Relaxed structures: Fddd Ag2SeO4(001) on P63/mmc MoTe2(0001)

1 cell of Ag2SeO4(001) on 3 of MoTe2(0001), with [1-10] along [1-100]; the film is strained by +3.1% and +2.4% in the plane and −2.4% along its normal. The learned potential PET-MAD placed the film on the substrate, for up to three pairs of terminations. DFT then relaxed up to 6 Å on each side of the interface, with the rest of the substrate held and the rest of the film rigid, and the same atoms of each slab alone.

The strained slab of Fddd Ag2SeO4(001) alone (14 Ag, 28 O and 7 Se atoms), relaxed in r2SCAN+rVV10:
49
Lattice="0 6.1415 0 -5.3187 -3.0708 0 0 0 34.56" pbc="T T F"
O -2.611 0.148 6.868
O -2.082 3.544 6.865
Se -2.348 -1.226 7.749
Ag -0.765 1.679 7.812
Ag -3.93 2.015 7.814
O -3.708 -1.56 8.67
O -0.988 5.246 8.672
O -3.635 1.369 10.051
O -1.057 2.312 10.053
Ag -4.01 -1.069 10.944
Ag -0.683 4.747 10.943
Se -2.346 1.84 10.985
O -1.931 0.529 11.907
O -2.762 3.148 11.909
O -4.59 -1.007 13.204
O -0.101 4.684 13.202
Se -5.004 0.304 14.144
Ag -1.365 0.49 14.136
Ag -3.321 3.187 14.139
O -3.718 0.793 15.089
O -0.972 2.889 15.091
O -0.974 -0.181 16.324
O -3.719 3.863 16.326
Se -5.006 -2.767 17.271
Ag -3.328 0.115 17.277
Ag -1.367 3.559 17.278
O -0.103 1.613 18.214
O -4.591 2.064 18.212
O -2.76 0.078 19.507
O -1.93 3.599 19.509
Se -2.345 -1.231 20.449
Ag -0.662 1.652 20.444
Ag -4.024 2.025 20.441
O -3.631 -1.717 21.396
O -1.059 5.399 21.394
O -3.633 1.354 22.629
O -1.06 2.328 22.631
Ag -4.059 -1.041 23.624
Se -2.347 1.84 23.563
Ag -0.635 4.716 23.622
O -1.924 0.531 24.487
O -2.769 3.146 24.491
O -4.516 -1.008 25.912
O -0.181 4.685 25.911
Se -5.007 0.304 26.833
Ag -1.411 0.528 26.773
Ag -3.28 3.156 26.778
O -3.71 0.85 27.71
O -0.986 2.829 27.712
